Relaxed point defects in YGe (Pnma)

Each is one defect in a periodic cell, named by the atoms that it adds and removes. Nearby atoms may have rearranged, and its site needn't be the most stable one. Unless it was free, the lattice is the bulk crystal's, which may come from another functional.

One Y vacancy (Ge24Y23), relaxed in r2SCAN:
47
Lattice="-7.9736 0 5.78 -15.9471 0 0 0 -11.8216 0" pbc="T T T"
Y -6.535 -10.836 0.66
Y -14.506 -6.886 0.695
Y -6.539 -6.889 0.692
Y -14.506 -2.965 0.695
Y -6.539 -2.962 0.692
Ge -12.324 -8.903 0.765
Ge -4.328 -8.869 0.813
Ge -4.309 -4.926 0.828
Ge -4.328 -0.983 0.813
Ge -12.324 -0.948 0.765
Ge -12.287 -4.926 0.851
Ge -8.319 -4.926 2.047
Ge -16.222 -8.9 2.085
Ge -8.294 -8.874 2.074
Ge -16.288 -4.926 2.064
Ge -16.222 -0.951 2.085
Ge -8.294 -0.977 2.074
Y -18.531 -10.836 2.232
Y -10.507 -10.836 2.196
Y -18.496 -6.918 2.212
Y -10.522 -6.912 2.205
Y -18.496 -2.934 2.212
Y -10.522 -2.939 2.205
Y -13.415 -8.878 3.531
Y -13.415 -0.973 3.531
Y -5.428 -8.892 3.607
Y -13.405 -4.926 3.59
Y -5.425 -4.926 3.583
Y -5.428 -0.959 3.607
Ge -15.64 -10.836 3.706
Ge -7.66 -10.836 3.656
Ge -15.629 -6.911 3.715
Ge -7.632 -6.927 3.742
Ge -15.629 -2.941 3.715
Ge -7.632 -2.924 3.742
Ge -11.621 -10.836 4.944
Ge -19.599 -10.836 4.978
Ge -19.591 -6.907 4.969
Ge -11.628 -6.91 4.95
Ge -19.591 -2.945 4.969
Ge -11.628 -2.941 4.95
Y -17.383 -8.885 5.096
Y -9.383 -8.887 5.116
Y -17.383 -4.926 5.098
Y -9.412 -4.926 5.088
Y -17.383 -0.966 5.096
Y -9.383 -0.964 5.116

One Ge vacancy (Ge23Y24), relaxed in r2SCAN:
47
Lattice="-7.9736 0 5.78 -15.9471 0 0 0 -11.8216 0" pbc="T T T"
Y -14.547 -10.836 0.718
Y -6.503 -10.836 0.748
Y -14.535 -6.915 0.698
Y -6.537 -6.908 0.686
Y -14.535 -2.936 0.698
Y -6.537 -2.944 0.686
Ge -12.294 -8.875 0.814
Ge -4.303 -8.858 0.838
Ge -12.302 -4.926 0.811
Ge -4.319 -4.926 0.816
Ge -12.294 -0.976 0.814
Ge -4.303 -0.993 0.838
Ge -16.29 -4.926 2.038
Ge -16.261 -8.888 2.13
Ge -8.303 -8.867 2.075
Ge -8.313 -4.926 2.068
Ge -16.261 -0.963 2.13
Ge -8.303 -0.985 2.075
Y -18.478 -10.836 2.189
Y -10.531 -10.836 2.195
Y -18.469 -6.899 2.192
Y -10.527 -6.903 2.195
Y -18.469 -2.952 2.192
Y -10.527 -2.948 2.195
Y -5.419 -8.867 3.586
Y -13.437 -8.842 3.582
Y -13.4 -4.926 3.567
Y -5.42 -4.926 3.572
Y -13.437 -1.01 3.582
Y -5.419 -0.984 3.586
Ge -7.633 -10.836 3.733
Ge -15.617 -6.885 3.697
Ge -7.641 -6.895 3.716
Ge -15.617 -2.967 3.697
Ge -7.641 -2.957 3.716
Ge -19.542 -10.836 4.935
Ge -11.682 -10.836 4.933
Ge -11.639 -6.901 4.95
Ge -11.639 -2.95 4.95
Ge -19.585 -6.898 4.957
Ge -19.585 -2.953 4.957
Y -9.42 -8.874 5.103
Y -17.341 -8.835 5.079
Y -17.377 -4.926 5.089
Y -9.424 -4.926 5.078
Y -17.341 -1.016 5.079
Y -9.42 -0.977 5.103
